Relaxed structures: amorphous Zn70Al30 oxide

A learned potential made each cell by melting and quenching, and DFT then relaxed it at 0 K.

A cell of the glass, with its volume free (Al14O54Zn33), relaxed in r2SCAN+rVV10:
101
Lattice="10.5702 0 0 0 10.5702 0 0 0 10.5702" pbc="T T T"
O 9.653 3.666 0.249
Zn 4.808 0.304 0.309
O 8.563 0.86 0.635
O 3.21 6.578 0.625
O 1.196 9.814 0.702
Zn 9.773 9.822 0.803
Zn 5.546 3.518 0.939
Zn 4.816 7.792 0.851
O 1.611 3.875 1.09
O 0.376 7.018 1.136
Zn 2.11 8.182 1.13
Zn 1.813 1.942 1.211
O 3.973 9.441 1.197
O 6.946 4.83 1.329
Zn 7.468 7.197 1.279
O 5.813 1.629 1.355
O 8.443 8.756 1.767
Zn 2.679 5.221 1.871
Al 7.45 1.313 1.967
Zn 10.393 3.604 2.022
O 4.295 4.21 2.376
O 5.874 7.221 2.367
O 8.168 2.757 2.717
O 2.591 1.339 2.837
Al 7.895 4.488 2.764
O 9.462 5.258 2.794
Al 10.549 6.625 2.793
Zn 3.409 10.122 2.981
Zn 5.245 5.603 3.249
O 2.336 8.402 3.171
Zn 4.041 2.56 3.319
O 7.305 0.215 3.392
Al 8.559 9.281 3.431
O 9.826 0.001 3.485
O 1.545 5.924 3.549
O 0.403 2.763 3.698
Zn 0.818 9.54 3.747
O 10.057 7.977 3.817
Zn 5.575 8.287 3.94
Zn 9.282 1.745 4.098
O 6.938 5.055 4.166
O 4.8 9.944 4.271
Al 2.535 7.196 4.437
Al 1.612 1.68 4.613
O 5.456 2.137 4.607
O 7.473 8.364 4.566
Al 6.08 0.488 4.669
Zn 1.156 4.338 4.66
O 4.229 6.683 4.684
O 2.781 3.032 4.923
O 1.947 10.545 4.955
Zn 6.826 3.461 5.345
Zn 7.596 6.523 5.351
O 8.277 2.33 5.599
Zn 10.275 7.669 5.79
O 1.71 7.677 5.957
Zn 4.215 2.858 6.115
O 9.255 6.108 6.075
O 0.703 1.899 6.228
O 6.422 0.104 6.395
O 1.042 4.747 6.5
Zn 4.897 6.037 6.458
Zn 7.496 9.045 6.464
O 5.52 4.206 6.639
Zn 2.221 9.662 6.614
O 9.413 9.139 6.745
Zn 9.353 1.75 6.969
O 6.419 7.398 6.976
Al 1.023 3.206 7.327
O 3.95 9.533 7.413
Zn 1.732 6.276 7.486
Al 5.159 0.184 7.638
Zn 9.474 5.033 7.6
O 4.464 1.81 7.737
O 3.604 6.363 7.907
Al 10.058 9.742 8.242
O 10.072 3.219 8.269
Zn 6.368 3.567 8.313
Zn 4.673 8.055 8.264
O 1.228 10.1 8.288
O 7.675 5.001 8.36
O 9.171 0.673 8.566
O 2.207 3.423 8.589
Zn 7.186 6.807 8.73
O 0.362 6.029 8.974
Al 3.61 2.562 9.1
O 5.805 10.335 9.228
O 7.565 2.563 9.454
Zn 7.405 0.613 9.582
O 9.798 8.729 9.613
O 4.729 3.794 9.738
Zn 4.097 5.67 9.674
O 5.542 7.164 9.741
Al 9.439 2.155 9.819
Al 1.605 0.227 9.867
Zn 0.819 4.299 9.921
O 3.134 1.201 10.139
Al 10.102 7.098 10.153
O 0.529 1.556 10.288
Zn 8.051 4.577 10.271
O 8.424 6.589 10.319

A cell of the glass, with its volume free (Al14O53Zn32), relaxed in r2SCAN+rVV10:
99
Lattice="10.5816 0 0 0 10.5816 0 0 0 10.5816" pbc="T T T"
O 6.965 5.554 0.241
O 1.304 7.336 0.261
O 8.155 0.111 0.437
Al 1.841 8.894 0.728
O 4.223 5.708 0.751
O 0.349 1.719 0.922
O 9.046 7.508 0.895
Zn 5.461 4.269 0.996
Zn 4.354 10.558 1.15
Zn 7.072 1.626 1.33
Zn 9.86 3.349 1.399
O 2.794 1.133 1.536
Zn 0.098 6.552 1.491
Al 7.64 6.588 1.517
Zn 9.17 9.392 1.572
O 0.595 4.698 1.67
O 3.369 8.818 1.701
O 0.573 9.626 1.712
O 6.332 7.663 1.974
Zn 4.408 7.131 2.072
Al 0.914 0.709 2.263
O 5.677 0.737 2.329
O 8.28 2.774 2.344
O 8.388 5.593 2.779
O 5.893 4.092 2.93
Al 1.592 4.847 3.109
Zn 3.232 2.071 3.186
O 3.115 4.001 3.275
Al 7.603 4.054 3.324
O 1.479 6.596 3.364
O 8.309 9.337 3.354
O 10.151 0.809 3.535
Zn 2.959 9.488 3.45
Zn 6.438 8.602 3.643
O 1.975 0.581 3.737
O 4.409 6.436 3.86
Al 4.589 4.677 3.959
Al 5.489 0.66 4.059
Al 8.655 0.261 4.258
O 4.79 9.592 4.32
O 0.64 4.166 4.423
Zn 9.648 5.393 4.372
O 7.07 0.769 4.796
O 4.335 1.746 4.76
Al 0.689 0.138 4.915
O 8.194 4.227 4.987
Al 1.342 7.284 4.979
Zn 8.921 8.258 4.979
O 1.694 9.036 4.991
Zn 5.607 6.615 5.382
O 10.202 6.952 5.353
O 7.123 7.82 5.434
O 5.26 4.667 5.589
O 9.644 10.079 5.62
Al 1.041 3.339 5.897
O 0.919 1.549 5.961
Zn 3.679 9.173 5.969
Zn 3.457 1.593 6.54
O 1.963 6.664 6.513
O 2.581 3.415 6.706
Al 8.493 3.817 6.662
O 4.776 7.794 6.722
Zn 6.767 1.148 6.754
O 8.38 2.097 6.861
O 10.298 3.84 7.001
Al 5.537 4.01 7.171
Zn 6.568 8.346 7.299
O 3.013 10.341 7.338
Zn 10.155 1.787 7.362
O 5.283 2.24 7.401
Zn 0.231 6.703 7.427
Zn 3.533 6.571 7.614
Zn 9.149 9.872 7.574
O 7.173 4.393 7.697
O 7.259 10.137 7.746
O 4.396 4.834 8.248
O 10.338 8.484 8.187
Zn 1.229 9.783 8.314
Al 2.916 3.852 8.374
O 9.478 5.899 8.519
O 10.382 0.531 8.698
Zn 3.854 9.429 8.967
Zn 10.509 4.409 9.106
O 1.756 4.896 9.115
O 3.138 2.361 9.238
O 7.013 7.915 9.198
O 3.879 7.526 9.317
Zn 5.012 1.83 9.363
Zn 8.945 7.439 9.449
Zn 7.555 4.103 9.611
Zn 6.951 9.824 9.744
O 5.139 10.525 9.938
O 9.258 3.259 10.008
Zn 5.562 6.74 9.957
O 2.195 9.999 9.989
Zn 9.479 1.285 10.215
Zn 2.652 6.12 10.316
Zn 1.972 1.449 10.373
O 6.209 2.811 10.53

A cell of the glass, with its volume free (Al14O54Zn33), relaxed in r2SCAN+rVV10:
101
Lattice="10.7117 0 0 0 10.7117 0 0 0 10.7117" pbc="T T T"
O 4.547 7.94 0.105
O 7.462 7.984 0.175
O 8.418 4.509 0.363
Zn 4.208 0.831 0.484
O 10.22 2.66 0.727
Zn 8.797 9.278 0.651
Al 1.33 9.998 0.708
Zn 8.014 6.314 0.764
Zn 3.385 4.303 0.945
O 5.386 4.242 1.144
O 10.37 10.315 1.226
O 5.808 0.119 1.35
O 2.471 0.589 1.284
O 2.487 6.044 1.281
Zn 6.03 8.764 1.294
O 7.794 1.781 1.423
Zn 1.058 2.051 1.694
Al 8.661 3.31 1.699
Zn 3.452 7.715 1.76
O 2.238 3.475 2.245
Zn 1.094 5.017 2.327
O 1.941 9.007 2.347
O 7.985 9.729 2.409
Al 7.117 0.562 2.564
O 8.682 6.84 2.569
O 9.968 4.116 2.8
O 4.886 8.407 2.833
Al 5.788 4.106 2.86
O 7.51 3.884 3.01
Zn 9.872 0.03 3.121
Zn 2.392 0.016 3.232
O 0.722 1.176 3.414
Al 9.484 5.651 3.527
Zn 0.792 8.067 3.498
O 4.957 2.743 3.622
Zn 8.414 8.41 3.747
O 5.357 5.521 3.791
O 0.474 6.215 3.795
O 8.365 1.134 3.929
Zn 3.04 2.944 3.891
O 5.993 0.135 3.962
Al 5.449 9.175 4.254
Zn 8.563 3.016 4.351
O 10.166 9.141 4.376
O 3.313 0.907 4.659
Al 5.023 1.382 4.743
Zn 6.84 6.328 4.726
Zn 0.579 2.209 5.03
O 8.606 5.588 5.03
O 6.88 8.34 4.96
O 1.929 3.661 5.26
Zn 4.236 5.622 5.334
Zn 7.578 0.684 5.618
Zn 1.192 5.494 5.553
O 2.725 6.643 5.814
O 4.58 9.214 5.759
O 9.667 3.137 5.879
O 5.938 1.572 6.209
Zn 10.644 9.679 6.176
O 0.716 0.762 6.358
Zn 2.74 10.668 6.41
Al 9.128 4.743 6.494
O 5.971 6.465 6.528
O 4.617 4.169 6.597
Al 5.759 8.245 6.743
Zn 3.027 3.187 6.915
O 10.585 5.548 6.977
O 1.833 9.047 7.076
O 8.373 0.762 7.308
O 7.613 4.359 7.327
Al 2.822 7.601 7.29
Al 5.943 4.951 7.448
O 3.376 1.355 7.571
Zn 0.023 2.043 7.592
O 9.808 9.15 7.827
O 6.812 9.107 7.881
Zn 5.255 1.21 7.962
Zn 7.852 2.521 8.012
O 4.426 7.941 7.977
O 1.542 3.213 8.199
Al 8.315 9.951 8.213
Zn 1.092 5.054 8.378
O 2.4 6.48 8.658
Zn 0.782 9.444 8.724
O 9.571 2.806 8.919
O 5.407 5.067 9.143
Zn 2.419 1.786 9.257
O 6.414 2.478 9.33
Zn 5.368 9.034 9.371
Zn 4.252 6.571 9.495
O 5.079 0.17 9.553
O 1.053 0.456 9.773
O 8.4 10.6 9.876
Al 5.41 3.634 10.173
Al 9.88 3.946 10.218
O 0.293 5.235 10.202
Zn 9.924 1.037 10.332
O 3.802 2.793 10.366
O 1.309 8.605 10.377
Zn 6.844 0.932 10.516
Zn 1.433 6.76 10.456

A cell of the glass, with its volume free (Al14O54Zn33), relaxed in r2SCAN+rVV10:
101
Lattice="10.5035 0 0 0 10.5035 0 0 0 10.5035" pbc="T T T"
Zn 3.444 2.27 0.078
Zn 5.006 7.796 0.192
O 8.87 6.348 0.374
O 5.434 2.782 0.481
Al 0.402 0.147 0.621
O 1.214 6.554 0.678
Al 2.057 8.046 0.685
Zn 8.384 2.011 0.924
Zn 8.735 8.386 0.875
Al 6.303 10.15 0.91
O 4.553 10.259 0.853
O 0.125 3.934 0.952
Zn 2.035 4.838 1.101
O 6.707 8.434 1.14
O 3.6 7.67 1.444
O 1.44 9.493 1.599
O 2.562 1.799 1.735
Zn 9.063 4.904 1.738
O 10.011 1.125 1.81
O 7.199 0.741 1.919
O 7.695 3.551 1.942
Zn 6.356 6.524 1.941
Al 5.944 3.34 2.071
Zn 3.137 10.478 2.091
O 5.296 4.943 2.437
Zn 0.311 2.722 2.566
O 9.258 8.807 2.737
O 2.127 4.167 2.973
Zn 8.578 0.119 3.149
Al 3.115 2.71 3.135
O 4.887 2.455 3.276
Zn 3.506 7.841 3.325
Zn 0.595 8.676 3.264
O 9.442 5.694 3.506
O 6.783 7.015 3.743
Zn 0.825 5.368 3.839
O 1.663 7.165 3.761
O 3.563 9.921 3.941
Zn 8.634 7.425 3.955
Zn 5.15 0.714 4.071
O 9.817 3.067 4.177
Zn 5.39 5.545 4.235
O 2.397 1.834 4.479
O 6.596 10.081 4.558
Zn 8.456 4.533 4.746
O 4.292 6.997 4.855
O 0.882 9.757 4.873
Zn 5.969 8.293 4.977
Al 2.349 0.151 5.065
O 8.993 0.491 5.121
O 6.57 4.705 5.497
Zn 2.416 6.782 5.551
Al 9.496 2.284 5.711
O 9.13 8.097 5.694
O 1.388 5.092 5.841
Al 7.215 0.574 5.932
Zn 1.812 3.117 5.852
Al 9.926 9.659 5.854
O 5.371 1.241 6.181
O 7.793 2.236 6.308
Zn 5.927 3.125 6.381
O 9.352 4.194 6.539
O 0.424 2.017 6.676
O 2.734 0.327 6.777
O 3.464 3.179 6.926
O 5.945 7.88 6.901
O 2.701 7.897 7.034
Zn 6.212 5.721 7.149
Al 3.941 1.51 7.211
Al 0.198 5.101 7.163
O 7.55 10.131 7.343
Zn 8.727 7.407 7.402
Al 4.291 7.545 7.607
O 10.371 9.781 7.561
Zn 1.126 0.751 7.945
O 4.417 5.827 7.991
O 10.487 6.702 7.958
Zn 8.145 3.504 8.057
Zn 1.137 8.345 8.074
O 7.829 5.549 8.223
Zn 2.932 4.474 8.284
O 6.134 3.388 8.355
Al 6.531 9.114 8.352
O 0.878 4.367 8.632
Zn 8.807 0.119 8.878
O 4.107 1.287 8.946
O 4.857 8.634 8.938
O 7.752 8.024 8.993
Zn 6.084 1.761 9.408
O 8.814 2.169 9.443
O 2.15 8.832 9.644
Zn 3.599 10.065 9.588
Al 7.575 6.436 9.699
O 6.721 10.468 9.697
Zn 0.193 2.883 9.772
Zn 5.182 4.468 9.828
Zn 0.072 5.91 9.83
O 1.18 1.172 9.852
O 3.223 4.197 10.198
O 9.674 9.688 10.347
O 6.052 6.082 10.473

A cell of the glass, with its volume free (Al14O53Zn32), relaxed in r2SCAN+rVV10:
99
Lattice="10.6347 0 0 0 10.6347 0 0 0 10.6347" pbc="T T T"
Zn 9.35 3.332 0.233
Zn 0.842 5.765 0.154
O 3.718 7.436 0.184
O 10.066 1.62 0.405
Al 6.231 2.423 0.411
Zn 5.651 7.427 0.409
O 4.146 0.017 0.567
Al 5.783 10.005 0.618
Zn 8.833 0.152 0.69
O 2.612 4.962 0.673
O 9.739 5.242 0.735
O 1.362 10.172 0.728
O 7.531 3.47 0.819
O 6.834 0.758 0.989
O 4.737 3.112 1.113
Al 2.968 3.285 1.052
O 0.954 7.337 1.406
Zn 7.269 5.247 1.555
Zn 2.837 6.662 1.722
O 5.86 8.73 1.857
Zn 0.697 9.139 2.214
Zn 3.679 0.855 2.384
Zn 10.082 6.49 2.35
O 9.39 9.744 2.366
O 8.226 6.814 2.472
O 2.531 2.566 2.603
Zn 7.713 8.64 2.797
Zn 5.15 3.625 3.039
Zn 6.908 0.874 3.197
O 8.655 1.656 3.231
O 6.196 5.226 3.153
O 5.226 1.722 3.391
O 3.244 6.975 3.496
O 3.294 10.076 3.6
Al 9.704 0.305 3.657
Zn 4.863 8.995 3.726
O 0.83 0.623 3.775
Al 1.594 2.222 4.049
O 0.454 5.994 3.97
O 6.681 9.788 4.055
Zn 4.796 6.054 4.23
Zn 7.674 6.002 4.252
O 1.02 8.647 4.34
Al 1.787 7.039 4.477
O 0.329 3.259 4.608
Zn 8.967 2.639 4.781
O 4.305 4.24 4.835
Al 2.031 10.117 4.879
O 8.629 4.525 5.1
Al 10.398 4.835 5.058
Zn 4.679 2.17 5.192
O 5.397 7.64 5.199
O 9.049 10.457 5.198
O 8.473 7.426 5.306
O 2.728 1.866 5.4
Zn 7.051 8.697 5.667
Zn 10.16 9.062 5.794
O 2.407 6.511 6.065
O 3.03 9.357 6.269
O 0.973 10.605 6.34
Zn 7.613 0.642 6.449
O 6.039 1.808 6.479
Zn 3.739 5.047 6.509
Zn 4.074 7.844 6.611
O 8.924 2.123 6.708
O 10.483 5.369 6.729
Zn 9.092 6.795 6.995
Al 2.671 2.287 7.14
Zn 8.372 3.877 7.242
Zn 10.555 1.345 7.269
O 7.368 9.597 7.337
O 10.414 8.156 7.478
O 1.135 2.974 7.586
O 3.939 3.426 7.58
Zn 1.458 7.205 7.612
O 6.62 4.308 7.731
Al 2.125 10.13 7.65
Al 5.629 2.871 7.816
O 4.386 6.386 7.942
O 3.2 0.851 7.996
Al 0.402 4.449 8.118
Zn 6.179 5.987 8.512
O 7.891 7.081 8.504
O 0.698 0.387 8.831
O 2.048 8.742 8.8
O 9.471 4.236 8.931
O 1.43 5.661 8.924
Al 7.59 8.852 8.885
Zn 10.609 9.21 9.152
O 5.688 2.1 9.402
Zn 3.316 6.01 9.54
Zn 3.903 1.294 9.704
O 6.14 9.036 9.848
Zn 8.535 5.802 9.887
O 8.894 9.402 9.943
Al 0.966 1.018 10.477
O 2.289 2.197 10.49
O 6.584 5.91 10.471
Zn 2.814 9.137 10.599

A cell of the glass, with its volume free (Al14O54Zn33), relaxed in r2SCAN+rVV10:
101
Lattice="10.5419 0 0 0 10.5419 0 0 0 10.5419" pbc="T T T"
Zn 0.48 7.662 0.042
Zn 8.179 4.09 0.293
O 0.811 3.875 0.423
Zn 5.288 0.207 0.49
Zn 4.54 7.911 0.604
Al 2.318 9.884 0.573
O 3.488 4.346 0.693
O 7.284 10.402 0.756
Zn 0.816 2.025 0.934
O 6.75 7.612 0.987
O 9.835 0.904 1.074
Zn 8.006 1.613 1.333
O 6.43 4.359 1.313
O 3.78 10.034 1.509
Al 0.371 4.987 1.743
O 0.045 6.771 1.693
Zn 3.643 2.647 1.841
O 9.321 4.29 1.838
O 3.36 7.26 1.949
Al 7.2 9.07 1.895
O 1.317 9.458 2.024
O 5.383 1.724 2.231
Zn 6.817 6.089 2.178
Zn 3.568 5.405 2.535
O 1.956 1.979 2.575
Zn 10.163 10.291 2.566
O 8.754 8.84 2.709
Al 6.093 3.303 2.838
O 7.818 2.504 2.961
O 1.591 4.997 3.001
Zn 2.583 0.195 3.072
Al 9.576 7.322 3.082
Zn 1.813 7.654 3.074
O 6.012 9.344 3.158
O 4.389 3.821 3.27
Al 8.552 4.213 3.428
O 8.423 6.093 3.467
O 5.441 6.341 3.464
Zn 4.603 8.063 3.452
Zn 5.393 0.643 3.858
Zn 1.269 3.296 3.987
O 6.878 4.276 4.18
O 10.342 0.55 4.293
O 0.243 7.728 4.322
O 9.866 3.637 4.491
Zn 8.825 1.687 4.592
O 3.573 0.031 4.702
O 3.146 7.693 4.758
Al 6.391 5.847 4.949
Zn 7.231 9.234 4.874
O 7.09 0.556 4.953
Zn 4.273 3.842 5.197
Zn 10.37 9.566 5.354
O 6.717 7.541 5.472
O 2.405 3.144 5.572
O 5.173 2.19 5.661
Zn 3.371 1.498 6.04
O 4.912 5.479 5.975
Al 3.652 6.656 6.11
Zn 0.714 7.083 6.138
Zn 2.991 9.304 6.065
Zn 9.135 4.163 6.213
Al 6.673 1.573 6.348
O 8.726 8.953 6.257
O 7.744 5.506 6.35
O 8.248 2.407 6.471
Al 8.034 7.304 6.685
O 2.169 5.992 6.839
O 1.15 9.067 6.775
Zn 1.694 3.998 7.133
O 4.025 7.986 7.292
O 9.744 6.916 7.373
O 2.946 0.723 7.735
O 10.352 3.802 7.729
O 6.46 1.014 7.949
Zn 9.731 8.957 7.944
Zn 7.002 5.204 8.093
Zn 9.246 2.109 8.168
O 6.94 7.434 8.184
Zn 1.369 10.342 8.402
O 10.015 0.36 8.522
Al 5.287 7.953 8.572
Zn 10.161 5.501 8.691
Zn 2.69 7.174 8.736
O 2.627 3.377 8.778
O 5.903 3.907 8.795
Al 6.28 2.226 9.148
Al 3.215 1.741 9.153
O 4.529 6.577 9.524
O 8.413 5.493 9.562
O 1.374 6.006 9.601
O 1.899 8.784 9.777
O 5.06 9.18 9.769
O 7.922 2.336 9.928
O 9.416 8.508 9.857
O 4.766 1.793 9.988
Zn 7.885 7.334 9.968
Al 2.174 4.464 10.074
Zn 9.014 10.424 10.165
O 2.073 0.927 10.295
Zn 5.118 4.797 10.312
